Relaxed point defects in ScInO3 (Ibca)

Each is one defect in a periodic cell, named by the atoms that it adds and removes. Nearby atoms may have rearranged, and its site needn't be the most stable one. Unless it was free, the lattice is the bulk crystal's, which may come from another functional.

One interstitial In atom (In17O48Sc16, charge +1), loosely relaxed in r2SCAN:
81
Lattice="0 0 -9.9904 0 10.0201 0 10.0207 0 0" pbc="T T T"
In 2.579 9.633 -9.944
In 4.992 2.494 -9.643
In 0.014 7.471 -9.634
O 3.444 1.186 -8.869
O 8.939 1.527 -8.882
O 6.548 3.834 -8.939
O 8.464 8.796 -8.892
O 1.094 3.461 -8.789
O 1.598 6.183 -8.846
O 6.114 6.54 -8.791
O 3.935 8.448 -8.776
O 6.172 1.082 -8.429
O 3.833 3.909 -8.407
O 8.865 6.067 -8.406
O 1.18 8.916 -8.391
Sc 7.512 2.54 -7.604
Sc 4.62 0.007 -7.536
Sc 9.65 0.001 -7.541
Sc 2.519 2.5 -7.533
Sc 0.391 5.03 -7.517
Sc 5.357 5.007 -7.52
Sc 7.549 7.441 -7.536
Sc 2.498 7.516 -7.481
O 6.092 8.806 -6.776
O 1.163 1.1 -6.621
O 8.876 3.928 -6.627
O 3.832 6.086 -6.599
O 8.323 1.185 -6.388
O 6.11 3.476 -6.255
O 3.916 1.539 -6.236
O 1.634 3.851 -6.176
O 1.086 6.568 -6.194
O 8.899 8.456 -6.206
O 6.589 6.184 -6.148
O 3.44 8.833 -6.127
In 0.089 2.595 -5.477
In 4.997 7.464 -5.372
In 7.271 9.663 -5.345
In 2.508 0.342 -5
In 7.536 4.658 -5.039
In 2.511 5.36 -4.997
In 4.978 2.543 -4.705
In -0.001 7.53 -4.622
O 6.526 1.283 -3.862
O 3.439 3.827 -3.871
O 8.476 6.151 -3.885
O 6.164 8.502 -3.879
In 8.831 0.938 -3.778
O 1.154 1.577 -3.775
O 8.884 3.403 -3.774
O 3.963 6.537 -3.787
O 1.668 8.811 -3.811
O 3.847 1.085 -3.417
O 6.151 4.002 -3.441
O 1.208 6.081 -3.398
O 9.089 8.697 -3.019
Sc 2.552 2.499 -2.5
Sc 4.645 5.027 -2.489
Sc 9.694 5.005 -2.507
Sc 2.594 7.439 -2.501
Sc 7.547 7.483 -2.513
Sc 5.371 10.012 -2.539
Sc 7.268 2.763 -2.335
Sc 0.656 9.797 -2.292
O 8.901 1.091 -1.644
O 1.196 3.895 -1.604
O 6.201 6.083 -1.599
O 3.877 8.914 -1.612
O 6.09 1.532 -1.21
O 3.954 3.462 -1.227
O 8.957 6.494 -1.199
O 6.592 8.827 -1.181
O 1.646 1.15 -1.085
O 8.463 3.823 -1.115
O 3.479 6.176 -1.113
O 1.262 8.32 -1.111
In 0.039 2.495 -0.377
In 5.049 7.515 -0.349
In 7.523 0.306 -0.027
In 2.514 4.66 -0.005
In 7.525 5.365 -0.008

One interstitial In atom (In17O48Sc16, charge +2, atomic moments summing to 0.8 μB), loosely relaxed in r2SCAN:
81
Lattice="0 0 -9.9904 0 10.0201 0 10.0207 0 0" pbc="T T T"
In 7.522 0.298 -9.976
In 7.526 5.368 -9.989
In 2.567 9.634 -9.962
In 5.01 2.496 -9.617
In 0.013 7.488 -9.634
O 3.471 1.168 -8.889
O 6.615 3.793 -8.886
O 1.601 6.191 -8.884
O 8.472 8.799 -8.874
O 8.941 1.51 -8.768
O 1.11 3.448 -8.807
O 6.108 6.515 -8.801
O 3.937 8.445 -8.787
O 6.205 1.074 -8.373
O 3.863 3.911 -8.431
O 8.869 6.076 -8.429
O 1.184 8.923 -8.396
Sc 2.564 2.489 -7.566
Sc 0.404 5.041 -7.565
Sc 7.535 7.44 -7.552
Sc 7.525 2.508 -7.515
Sc 5.372 4.993 -7.51
Sc 2.519 7.501 -7.504
Sc 4.636 10.004 -7.522
Sc 9.692 9.996 -7.503
O 6.105 8.794 -6.747
O 1.202 1.11 -6.633
O 8.892 3.937 -6.635
O 3.842 6.076 -6.62
O 1.718 3.893 -6.251
O 3.925 1.521 -6.238
O 6.129 3.454 -6.224
O 1.094 6.559 -6.225
O 8.901 8.451 -6.23
O 6.598 6.18 -6.144
O 3.431 8.812 -6.131
O 8.461 1.168 -6.044
In 0.207 2.692 -5.542
In 4.98 7.446 -5.385
In 7.295 9.514 -5.237
In 2.507 0.315 -5.014
In 7.543 4.672 -5.028
In 2.527 5.367 -5.009
In 4.988 2.51 -4.699
In 0.014 7.519 -4.672
O 3.415 3.801 -3.878
O 8.479 6.197 -3.875
O 6.612 1.211 -3.839
In 8.796 1.213 -3.78
O 1.015 1.511 -3.811
O 8.905 3.424 -3.794
O 3.94 6.527 -3.794
O 6.09 8.458 -3.839
O 1.613 8.81 -3.811
O 3.838 1.078 -3.428
O 6.147 3.962 -3.436
O 1.196 6.086 -3.416
O 8.903 9 -3.395
Sc 2.537 2.497 -2.496
Sc 4.63 5.019 -2.508
Sc 9.706 5.028 -2.495
Sc 2.574 7.442 -2.505
Sc 7.52 7.497 -2.513
Sc 5.352 9.985 -2.512
Sc 0.572 9.812 -2.315
Sc 7.212 2.782 -2.23
O 8.874 1.096 -1.617
O 1.185 3.879 -1.613
O 6.209 6.084 -1.627
O 3.858 8.901 -1.611
O 6.066 1.504 -1.175
O 3.949 3.435 -1.242
O 8.949 6.562 -1.237
O 1.203 8.34 -1.154
O 6.594 8.821 -1.168
O 1.613 1.129 -1.124
O 8.478 3.845 -1.103
O 3.478 6.166 -1.134
In 0.021 2.474 -0.343
In 5.036 7.497 -0.349
In 2.521 4.653 -0.02

O in place of one Sc atom (In16O49Sc15, charge +1, atomic moments summing to 1.7 μB), loosely relaxed in r2SCAN:
80
Lattice="0 0 -9.9904 0 10.0201 0 10.0207 0 0" pbc="T T T"
In 2.538 9.674 -9.947
In 4.949 2.508 -9.667
In 0.027 7.496 -9.681
O 3.401 1.284 -8.946
O 6.546 3.708 -8.857
O 1.54 6.191 -8.857
O 3.793 8.299 -8.875
O 8.446 8.792 -8.898
O 8.825 1.524 -8.795
O 1.046 3.463 -8.779
O 6.101 6.502 -8.799
O 3.804 3.947 -8.415
O 8.826 6.063 -8.417
O 1.13 8.936 -8.386
O 6.2 0.879 -8.214
Sc 7.577 7.425 -7.57
Sc 2.482 2.475 -7.517
Sc 0.367 5.01 -7.495
Sc 5.306 5.009 -7.497
Sc 2.489 7.545 -7.476
O 5.39 10.012 -7.502
Sc 9.633 10.017 -7.497
Sc 7.577 2.588 -7.424
O 6.203 9.133 -6.784
O 1.129 1.082 -6.604
O 8.827 3.952 -6.58
O 3.805 6.069 -6.577
O 6.1 3.513 -6.194
O 1.048 6.557 -6.215
O 8.825 8.49 -6.201
O 8.447 1.223 -6.098
O 3.794 1.714 -6.126
O 1.54 3.828 -6.134
O 6.543 6.306 -6.133
O 3.401 8.73 -6.041
In 0.029 2.521 -5.311
In 4.947 7.511 -5.326
In 2.534 0.336 -5.048
In 7.487 4.719 -4.986
In 2.477 5.341 -4.992
In 7.607 9.75 -4.89
In 10.017 7.522 -4.664
In 5.007 2.53 -4.63
O 3.419 3.828 -3.859
O 8.45 6.204 -3.881
O 6.132 8.519 -3.89
O 1.571 8.835 -3.889
O 6.582 1.219 -3.826
O 1.114 1.534 -3.785
O 8.918 3.473 -3.782
O 3.914 6.544 -3.766
O 3.847 1.092 -3.396
O 6.18 3.929 -3.394
O 1.163 6.109 -3.402
O 8.874 8.917 -3.363
Sc 5.348 -0.001 -2.505
Sc 2.505 2.5 -2.5
Sc 7.521 2.532 -2.491
Sc 4.627 5.007 -2.502
Sc 9.675 5.008 -2.503
Sc 2.506 7.516 -2.504
Sc 7.521 7.483 -2.514
Sc 0.41 10.017 -2.499
O 8.875 1.1 -1.64
O 1.163 3.908 -1.602
O 6.18 6.087 -1.611
O 3.849 8.926 -1.616
O 3.914 3.469 -1.237
O 8.919 6.541 -1.223
O 1.116 8.481 -1.215
O 6.581 8.799 -1.184
O 1.577 1.181 -1.11
O 6.131 1.5 -1.116
O 8.45 3.812 -1.124
O 3.42 6.187 -1.148
In 5.009 7.485 -0.374
In 10.02 2.493 -0.339
In 7.604 0.266 -0.114
In 2.478 4.677 -0.011
In 7.484 5.298 -0.018

O in place of one Sc atom (In16O49Sc15, charge -1), loosely relaxed in r2SCAN:
80
Lattice="0 0 -9.9904 0 10.0201 0 10.0207 0 0" pbc="T T T"
In 2.495 4.664 -9.975
In 2.571 9.672 -9.925
In 0.045 7.492 -9.661
In 4.95 2.455 -9.616
O 3.355 1.308 -8.974
O 6.566 3.71 -8.858
O 3.73 8.213 -8.93
O 8.463 8.787 -8.889
O 8.87 1.532 -8.78
O 1.057 3.464 -8.768
O 1.534 6.17 -8.843
O 6.119 6.493 -8.781
O 3.831 3.951 -8.397
O 8.833 6.065 -8.407
O 1.123 8.937 -8.375
O 6.291 0.934 -8.252
Sc 7.569 7.446 -7.554
O 5.443 0.007 -7.471
Sc 2.533 2.436 -7.488
Sc 0.383 5.007 -7.485
Sc 5.321 5.005 -7.486
Sc 2.535 7.579 -7.482
Sc 9.649 10.018 -7.488
Sc 7.569 2.566 -7.418
O 6.302 9.083 -6.718
O 1.122 1.076 -6.596
O 8.832 3.949 -6.565
O 3.834 6.064 -6.575
O 6.119 3.52 -6.19
O 1.059 6.551 -6.203
O 8.874 8.481 -6.193
O 8.462 1.225 -6.084
O 1.532 3.843 -6.125
O 6.566 6.303 -6.111
O 3.729 1.804 -6.041
O 3.357 8.707 -5.995
In 4.949 7.557 -5.353
In 0.043 2.52 -5.309
In 2.571 0.343 -5.045
In 7.496 4.715 -4.977
In 2.496 5.35 -4.998
In 7.574 9.738 -4.929
In 0.019 7.531 -4.654
In 4.992 2.537 -4.63
O 8.457 6.205 -3.862
O 1.558 8.858 -3.85
O 6.584 1.216 -3.834
O 1.12 1.539 -3.777
O 8.923 3.474 -3.77
O 3.406 3.854 -3.807
O 3.927 6.551 -3.773
O 6.126 8.505 -3.849
O 6.181 3.921 -3.386
O 1.165 6.109 -3.394
O 8.855 8.917 -3.365
O 3.859 1.101 -3.335
Sc 5.362 -0.001 -2.492
Sc 2.515 2.488 -2.476
Sc 7.518 2.516 -2.481
Sc 4.621 5.007 -2.491
Sc 9.685 5.006 -2.491
Sc 2.514 7.526 -2.503
Sc 7.518 7.494 -2.501
Sc 0.405 10.017 -2.49
O 8.856 1.094 -1.613
O 1.165 3.903 -1.588
O 6.182 6.091 -1.592
O 3.861 8.913 -1.648
O 3.929 3.463 -1.206
O 3.406 6.16 -1.175
O 8.923 6.538 -1.212
O 1.121 8.476 -1.202
O 1.557 1.156 -1.13
O 6.125 1.51 -1.132
O 8.455 3.808 -1.12
O 6.583 8.797 -1.15
In 4.991 7.477 -0.35
In 0.019 2.482 -0.326
In 7.571 0.276 -0.052
In 7.497 5.296 -0.002

O in place of one Sc atom (In16O49Sc15, charge -3), loosely relaxed in r2SCAN:
80
Lattice="0 0 -9.9904 0 10.0201 0 10.0207 0 0" pbc="T T T"
In 2.45 4.642 -9.974
In 7.58 5.332 -9.985
In 2.531 9.694 -9.986
In 4.949 2.526 -9.638
In 0.032 7.486 -9.641
O 3.625 1.077 -8.993
O 0.832 3.706 -8.972
O 6.646 3.784 -8.914
O 1.6 6.254 -8.866
O 8.458 8.788 -8.901
O 8.954 1.492 -8.796
O 6.158 6.543 -8.811
O 3.93 8.399 -8.796
O 3.971 4.145 -8.639
O 6.235 1.063 -8.412
O 8.878 6.102 -8.382
O 1.187 8.95 -8.414
Sc 4.643 0.041 -7.525
Sc 7.5 2.479 -7.548
Sc 5.363 4.994 -7.548
Sc 2.529 7.511 -7.514
Sc 7.539 7.495 -7.508
Sc 9.684 10 -7.502
Sc 0.39 4.919 -7.443
O 8.801 3.828 -6.672
O 3.91 6.125 -6.597
O 6.2 8.888 -6.628
O 1.994 3.881 -6.494
O 1.011 0.876 -6.37
O 8.321 1.141 -6.162
O 6.088 3.474 -6.248
O 1.165 6.616 -6.198
O 8.928 8.451 -6.213
O 4.135 1.326 -6.088
O 6.627 6.2 -6.13
O 3.433 8.78 -6.138
O 0.961 4.1 -5.369
In 5.033 7.528 -5.377
In 9.912 2.311 -5.314
In 7.534 4.638 -5.055
In 2.549 0.366 -5.046
In 2.595 5.428 -5.001
In 7.483 9.639 -5.012
In 5.016 2.505 -4.674
In 0.05 7.54 -4.665
O 3.463 3.838 -3.907
O 8.469 6.179 -3.904
O 6.595 1.159 -3.841
O 8.85 3.41 -3.807
O 3.961 6.576 -3.775
O 6.112 8.462 -3.788
O 1.618 8.862 -3.846
O 1.076 1.525 -3.719
O 6.176 3.91 -3.427
O 1.181 6.183 -3.358
O 8.864 8.912 -3.408
O 3.836 1.095 -3.338
Sc 9.686 4.979 -2.572
Sc 5.364 0.011 -2.485
Sc 2.5 2.511 -2.531
Sc 7.485 2.499 -2.496
Sc 4.643 4.983 -2.497
Sc 2.516 7.525 -2.489
Sc 7.533 7.488 -2.51
Sc 0.384 10.019 -2.494
O 1.178 3.91 -1.715
O 8.836 1.077 -1.608
O 6.201 6.079 -1.612
O 3.866 8.898 -1.603
O 3.911 3.443 -1.295
O 6.097 1.539 -1.206
O 8.447 3.829 -1.198
O 3.427 6.169 -1.16
O 8.956 6.537 -1.239
O 1.111 8.483 -1.204
O 1.561 1.191 -1.125
O 6.597 8.806 -1.149
In 10.007 2.493 -0.376
In 5.009 7.465 -0.352
In 7.511 0.319 -0.001

O in place of one Sc atom (In16O49Sc15, charge -5), relaxed in r2SCAN:
80
Lattice="0 0 -9.9904 0 10.0201 0 10.0207 0 0" pbc="T T T"
In 2.556 9.684 -9.925
In 4.998 2.441 -9.652
In 0.016 7.543 -9.746
O 3.297 1.358 -9.029
O 1.484 6.158 -8.977
O 6.594 3.854 -8.884
O 3.743 8.191 -8.946
O 8.426 8.823 -8.942
O 8.972 1.539 -8.82
O 1.094 3.486 -8.826
O 6.121 6.552 -8.817
O 6.274 1.175 -8.506
O 8.844 6.108 -8.458
O 1.095 8.929 -8.479
O 3.853 3.965 -8.413
Sc 9.67 0.006 -7.55
Sc 0.336 4.986 -7.563
Sc 2.494 7.495 -7.596
Sc 7.461 2.449 -7.541
Sc 2.556 2.454 -7.515
Sc 5.385 5.037 -7.508
Sc 7.455 7.554 -7.51
O 1.138 1.097 -6.679
O 8.848 3.9 -6.636
O 3.845 6.094 -6.635
O 6.264 8.865 -6.577
O 1.028 6.48 -6.283
O 8.985 8.479 -6.275
O 3.106 8.744 -6.299
O 8.458 1.186 -6.154
O 6.109 3.458 -6.233
O 1.548 3.837 -6.173
O 6.604 6.167 -6.186
O 3.74 1.771 -6.041
In 0.044 2.484 -5.396
In 4.864 7.762 -5.432
In 7.541 4.672 -5.058
In 2.516 5.36 -5.062
In 7.527 9.645 -5.055
In 2.626 0.286 -5.049
In 0.017 7.508 -4.717
In 5.008 2.55 -4.637
O 6.611 1.17 -3.933
O 3.402 3.889 -3.853
O 8.506 6.169 -3.917
O 4.016 6.454 -3.892
O 6.327 8.307 -3.858
O 1.408 8.882 -3.949
O 3.96 9.044 -3.942
O 1.17 1.55 -3.838
O 8.973 3.455 -3.83
O 1.227 6.148 -3.471
O 6.226 3.934 -3.439
O 8.862 8.938 -3.41
O 3.975 1.398 -3.162
Sc 2.762 7.772 -2.75
Sc 5.294 9.911 -2.686
Sc 9.74 5.027 -2.567
Sc 0.385 0.002 -2.533
Sc 2.529 2.535 -2.498
Sc 7.506 2.471 -2.527
Sc 4.655 5.045 -2.545
Sc 7.563 7.517 -2.541
O 8.853 1.099 -1.638
O 1.187 3.966 -1.608
O 6.234 6.086 -1.609
O 3.895 9.029 -1.459
O 6.135 1.59 -1.269
O 3.465 6.254 -1.276
O 8.994 6.517 -1.272
O 1.159 8.521 -1.289
O 1.546 1.196 -1.175
O 3.95 3.547 -1.198
O 8.476 3.821 -1.185
O 6.604 8.818 -1.204
In 0.028 2.505 -0.374
In 5.031 7.515 -0.375
In 7.471 0.348 -0.05
In 2.557 4.727 -0.045
In 7.544 5.34 -0.029

O in place of one Sc atom (In16O49Sc15, charge +2, atomic moments summing to 2.6 μB), loosely relaxed in r2SCAN:
80
Lattice="0 0 -9.9904 0 10.0201 0 10.0207 0 0" pbc="T T T"
In 2.527 9.597 -9.95
In 4.983 2.554 -9.677
In 0.003 7.5 -9.702
O 3.386 1.276 -8.955
O 1.518 6.179 -8.88
O 8.437 8.795 -8.897
O 8.812 1.521 -8.796
O 1.05 3.459 -8.768
O 6.558 3.723 -8.849
O 6.104 6.497 -8.794
O 3.801 8.297 -8.828
O 3.803 3.94 -8.424
O 8.826 6.062 -8.425
O 1.116 8.917 -8.392
O 6.166 0.872 -8.212
Sc 7.584 7.418 -7.575
Sc 2.459 2.54 -7.457
Sc 0.349 5.008 -7.497
Sc 5.309 5.008 -7.496
Sc 2.46 7.476 -7.539
O 5.389 10.012 -7.507
Sc 9.627 10.018 -7.497
Sc 7.584 2.596 -7.419
O 6.16 9.141 -6.782
O 1.115 1.101 -6.598
O 8.825 3.953 -6.572
O 3.803 6.078 -6.569
O 3.804 1.717 -6.169
O 6.105 3.518 -6.199
O 1.049 6.557 -6.226
O 8.811 8.493 -6.201
O 8.438 1.22 -6.1
O 1.518 3.838 -6.112
O 6.559 6.291 -6.142
O 3.381 8.739 -6.026
In 0.004 2.516 -5.293
In 4.983 7.458 -5.313
In 2.524 0.426 -5.042
In 7.483 4.714 -4.977
In 2.473 5.34 -4.982
In 7.619 9.755 -4.873
In 5.008 2.531 -4.652
In 10.019 7.523 -4.677
O 1.633 8.83 -3.957
O 3.421 3.832 -3.854
O 8.453 6.207 -3.888
O 6.131 8.517 -3.902
O 6.581 1.218 -3.816
O 1.105 1.545 -3.755
O 8.913 3.478 -3.775
O 3.917 6.545 -3.768
O 3.853 1.101 -3.401
O 6.18 3.924 -3.393
O 1.163 6.117 -3.407
O 8.908 8.914 -3.364
Sc 2.513 2.514 -2.496
Sc 7.521 2.536 -2.491
Sc 4.642 5.007 -2.502
Sc 9.677 5.009 -2.501
Sc 2.513 7.503 -2.505
Sc 7.521 7.479 -2.513
Sc 0.418 10.018 -2.501
Sc 5.351 10.018 -2.502
O 8.908 1.101 -1.644
O 1.163 3.9 -1.597
O 6.179 6.093 -1.611
O 3.852 8.917 -1.606
O 3.919 3.469 -1.233
O 3.42 6.183 -1.152
O 8.913 6.537 -1.23
O 1.106 8.474 -1.246
O 6.581 8.799 -1.191
O 1.632 1.186 -1.05
O 6.131 1.501 -1.102
O 8.453 3.808 -1.118
In 5.007 7.485 -0.352
In 10.018 2.494 -0.328
In 7.62 0.261 -0.134
In 2.474 4.677 -0.021
In 7.482 5.301 -0.027

O in place of one Sc atom (In16O49Sc15, charge -2, atomic moments summing to 0.9 μB), loosely relaxed in r2SCAN:
80
Lattice="0 0 -9.9904 0 10.0201 0 10.0207 0 0" pbc="T T T"
In 7.503 0.336 -9.972
In 2.463 4.659 -9.979
In 2.522 9.697 -9.972
In 0.01 7.521 -9.651
In 4.969 2.54 -9.637
O 3.654 1.071 -9.009
O 0.846 3.688 -8.928
O 6.666 3.806 -8.874
O 1.566 6.259 -8.878
O 8.443 8.796 -8.891
O 8.956 1.511 -8.776
O 6.14 6.557 -8.798
O 3.909 8.388 -8.782
O 4.004 4.17 -8.673
O 6.247 1.087 -8.377
O 8.854 6.105 -8.386
O 1.176 8.944 -8.401
Sc 4.638 0.052 -7.518
Sc 7.516 2.501 -7.519
Sc 0.34 5.009 -7.512
Sc 5.37 4.999 -7.527
Sc 2.518 7.512 -7.512
Sc 7.511 7.513 -7.501
Sc 9.672 10.006 -7.49
O 2.147 3.647 -6.972
O 8.878 3.868 -6.574
O 3.858 6.076 -6.567
O 6.183 8.892 -6.616
O 1.003 0.854 -6.345
O 6.108 3.484 -6.227
O 1.116 6.533 -6.188
O 8.917 8.446 -6.207
O 8.313 1.149 -6.142
O 4.122 1.331 -6.073
O 6.608 6.21 -6.116
O 3.414 8.762 -6.13
O 1.385 3.793 -5.821
In 5.015 7.527 -5.366
In 9.901 2.299 -5.286
In 2.547 0.354 -5.029
In 7.528 4.663 -5.018
In 2.551 5.455 -4.956
In 7.464 9.646 -5.005
In 5.019 2.506 -4.666
In 0.018 7.546 -4.656
O 3.432 3.846 -3.928
O 8.457 6.196 -3.873
O 6.593 1.172 -3.83
O 8.91 3.445 -3.795
O 3.95 6.591 -3.761
O 6.094 8.47 -3.776
O 1.596 8.846 -3.849
O 1.073 1.54 -3.702
O 6.179 3.914 -3.418
O 1.169 6.137 -3.391
O 8.847 8.927 -3.401
O 3.832 1.105 -3.326
Sc 0.372 0.004 -2.491
Sc 5.36 0.02 -2.471
Sc 2.504 2.506 -2.504
Sc 7.494 2.499 -2.489
Sc 4.642 4.994 -2.497
Sc 9.665 4.998 -2.516
Sc 2.514 7.537 -2.478
Sc 7.514 7.514 -2.498
O 1.173 3.925 -1.66
O 8.833 1.081 -1.598
O 6.186 6.09 -1.608
O 3.851 8.902 -1.598
O 3.925 3.453 -1.306
O 6.11 1.558 -1.195
O 8.441 3.831 -1.175
O 3.416 6.177 -1.158
O 8.937 6.553 -1.222
O 1.103 8.489 -1.207
O 1.557 1.194 -1.11
O 6.581 8.821 -1.128
In 10.005 2.485 -0.363
In 4.995 7.477 -0.345
In 7.539 5.345 -0.002

O in place of one Sc atom (In16O49Sc15, charge -4, atomic moments summing to 0.9 μB), loosely relaxed in r2SCAN:
80
Lattice="0 0 -9.9904 0 10.0201 0 10.0207 0 0" pbc="T T T"
In 2.561 9.689 -9.922
In 4.998 2.435 -9.66
In 0.025 7.535 -9.734
O 3.291 1.368 -9.036
O 1.508 6.162 -8.968
O 6.593 3.848 -8.899
O 3.754 8.214 -8.926
O 8.443 8.821 -8.939
O 8.979 1.54 -8.82
O 1.092 3.493 -8.832
O 6.127 6.55 -8.814
O 6.277 1.175 -8.519
O 8.851 6.107 -8.461
O 1.115 8.925 -8.459
O 3.855 3.964 -8.433
Sc 9.668 0.001 -7.555
Sc 7.465 2.451 -7.551
Sc 0.341 4.991 -7.561
Sc 2.506 7.49 -7.589
Sc 2.561 2.473 -7.528
Sc 5.387 5.019 -7.522
Sc 7.475 7.553 -7.519
O 1.141 1.097 -6.685
O 8.845 3.91 -6.641
O 3.847 6.069 -6.638
O 6.283 8.867 -6.58
O 1.037 6.489 -6.277
O 8.988 8.482 -6.271
O 8.461 1.19 -6.158
O 6.109 3.454 -6.241
O 1.548 3.839 -6.168
O 6.588 6.175 -6.178
O 3.174 8.677 -6.209
O 3.735 1.763 -6.054
In 4.932 7.698 -5.465
In 0.032 2.498 -5.403
In 2.558 0.297 -5.123
In 7.535 4.669 -5.063
In 2.513 5.365 -5.058
In 7.524 9.655 -5.059
In 5.011 2.527 -4.655
In 0.016 7.51 -4.717
O 6.603 1.174 -3.927
O 3.424 3.881 -3.857
O 8.497 6.173 -3.922
O 3.991 6.534 -3.887
O 1.417 8.893 -3.945
O 3.949 9.159 -3.889
O 1.156 1.558 -3.847
O 8.963 3.461 -3.831
O 6.269 8.338 -3.836
O 1.23 6.16 -3.456
O 6.209 3.928 -3.446
O 8.843 8.935 -3.417
O 3.93 1.293 -3.2
Sc 2.705 7.76 -2.689
Sc 9.731 5.03 -2.569
Sc 5.383 9.933 -2.603
Sc 0.372 0.009 -2.536
Sc 2.501 2.532 -2.506
Sc 7.512 2.49 -2.53
Sc 4.653 5.051 -2.547
Sc 7.56 7.503 -2.543
O 8.844 1.104 -1.64
O 1.188 3.955 -1.626
O 6.224 6.087 -1.616
O 3.905 9.021 -1.458
O 6.124 1.568 -1.289
O 3.453 6.246 -1.271
O 8.988 6.527 -1.275
O 1.153 8.519 -1.284
O 1.542 1.193 -1.187
O 3.952 3.525 -1.229
O 8.479 3.826 -1.188
O 6.623 8.809 -1.188
In 0.026 2.505 -0.374
In 5.028 7.509 -0.362
In 2.553 4.712 -0.051
In 7.488 0.348 -0.04
In 7.546 5.343 -0.03

O in place of one In atom (In15O49Sc16, charge +1, atomic moments summing to 1.7 μB), loosely relaxed in r2SCAN:
80
Lattice="0 0 -9.9904 0 10.0201 0 10.0207 0 0" pbc="T T T"
In 4.962 2.53 -9.653
In 9.928 7.593 -9.717
O 1.771 6.184 -9.108
O 3.445 1.149 -8.871
O 6.576 3.828 -8.863
O 8.416 8.859 -8.855
O 8.951 1.549 -8.784
O 6.149 6.554 -8.754
O 3.941 8.47 -8.752
O 1.026 3.421 -8.701
O 6.189 1.11 -8.397
O 8.954 6.128 -8.445
O 1.166 8.812 -8.413
O 3.919 3.79 -8.206
Sc 4.688 0.026 -7.479
Sc 2.478 2.496 -7.537
Sc 7.518 2.501 -7.501
Sc 0.346 4.918 -7.499
Sc 5.391 5.003 -7.466
Sc 7.53 7.52 -7.472
Sc 9.677 10.018 -7.494
Sc 2.58 7.574 -7.411
O 1.177 1.042 -6.594
O 8.849 3.923 -6.602
O 3.854 6.102 -6.562
O 6.195 8.912 -6.581
O 1.121 6.528 -6.299
O 3.931 1.514 -6.209
O 6.129 3.459 -6.195
O 8.945 8.476 -6.221
O 8.454 1.182 -6.142
O 1.558 3.791 -6.107
O 6.597 6.2 -6.108
O 3.46 8.82 -6.091
In 0.006 2.48 -5.33
In 5.025 7.489 -5.292
In 2.509 0.364 -4.997
In 7.521 4.658 -4.997
In 2.511 5.304 -4.998
In 7.521 9.685 -4.998
In 5.015 2.479 -4.664
In 10.013 7.491 -4.704
O 6.588 1.181 -3.852
O 3.463 3.789 -3.889
O 8.441 6.2 -3.884
O 1.56 8.823 -3.903
O 1.089 1.517 -3.784
O 8.913 3.461 -3.798
O 6.095 8.477 -3.775
O 3.897 6.529 -3.696
O 3.842 1.041 -3.402
O 6.192 3.923 -3.393
O 1.164 6.106 -3.439
O 8.847 8.913 -3.413
Sc 2.438 7.575 -2.585
Sc 0.333 0.028 -2.514
Sc 2.544 2.497 -2.456
Sc 7.523 2.501 -2.493
Sc 4.672 4.918 -2.497
Sc 9.65 5.006 -2.526
Sc 7.51 7.523 -2.524
Sc 5.362 10.018 -2.501
O 1.103 3.793 -1.786
O 8.852 1.11 -1.596
O 3.853 8.813 -1.581
O 6.084 6.129 -1.548
O 3.995 3.425 -1.295
O 6.088 1.547 -1.211
O 8.891 6.555 -1.241
O 1.078 8.47 -1.242
O 1.577 1.148 -1.124
O 8.462 3.829 -1.133
O 6.625 8.859 -1.14
O 3.24 6.186 -0.893
In 0.057 2.529 -0.346
In 5.112 7.594 -0.277
In 7.52 0.384 -0.002
In 7.52 5.342 -0.002
O 2.503 5.386 -0.01
In 2.509 9.647 -0.002

O in place of one In atom (In15O49Sc16, charge -1), relaxed in r2SCAN:
80
Lattice="0 0 -9.9904 0 10.0201 0 10.0207 0 0" pbc="T T T"
In 9.98 7.544 -9.702
In 4.951 2.561 -9.642
O 1.75 6.27 -9.069
O 3.44 1.143 -8.873
O 6.62 3.828 -8.857
O 8.434 8.833 -8.864
O 8.947 1.529 -8.797
O 6.133 6.549 -8.757
O 3.949 8.484 -8.751
O 1.011 3.427 -8.7
O 6.186 1.109 -8.39
O 8.926 6.119 -8.427
O 1.173 8.845 -8.4
O 3.975 3.749 -8.139
Sc 2.497 2.542 -7.569
Sc 4.675 0.036 -7.479
Sc 9.682 0.005 -7.505
Sc 7.534 2.501 -7.511
Sc 0.377 4.921 -7.547
Sc 5.373 4.959 -7.473
Sc 7.523 7.509 -7.483
Sc 2.583 7.541 -7.444
O 1.177 1.053 -6.598
O 8.865 3.922 -6.609
O 6.194 8.915 -6.582
O 3.864 6.105 -6.547
O 1.123 6.54 -6.294
O 3.927 1.502 -6.193
O 6.158 3.44 -6.177
O 8.941 8.475 -6.222
O 8.456 1.175 -6.142
O 1.565 3.807 -6.11
O 6.601 6.201 -6.108
O 3.458 8.813 -6.098
In 0.015 2.488 -5.34
In 5.023 7.49 -5.295
In 2.51 0.354 -4.997
In 7.519 4.655 -4.998
In 2.511 5.321 -4.996
In 7.52 9.683 -4.998
In 5.006 2.487 -4.656
In 10.017 7.488 -4.699
O 6.585 1.175 -3.852
O 3.457 3.805 -3.885
O 8.438 6.199 -3.884
O 1.56 8.813 -3.897
O 1.091 1.501 -3.802
O 8.883 3.443 -3.819
O 6.1 8.476 -3.772
O 3.897 6.541 -3.701
O 3.845 1.051 -3.398
O 6.176 3.922 -3.385
O 1.157 6.105 -3.448
O 8.846 8.914 -3.413
Sc 0.343 0.036 -2.514
Sc 5.359 0.004 -2.49
Sc 7.509 2.5 -2.485
Sc 4.644 4.922 -2.452
Sc 9.669 4.959 -2.52
Sc 2.437 7.541 -2.55
Sc 7.515 7.51 -2.511
Sc 2.524 2.54 -2.427
O 1.043 3.744 -1.861
O 8.854 1.107 -1.604
O 6.113 6.118 -1.565
O 3.847 8.845 -1.592
O 4.011 3.426 -1.298
O 6.096 1.53 -1.197
O 8.905 6.549 -1.237
O 1.069 8.483 -1.243
O 1.579 1.144 -1.122
O 8.42 3.828 -1.139
O 6.609 8.835 -1.128
O 3.265 6.27 -0.925
In 0.068 2.561 -0.354
In 5.06 7.545 -0.292
In 7.522 0.37 0
O 2.489 5.432 -0.016
In 7.521 5.351 -0.001
In 2.508 9.648 -0.002
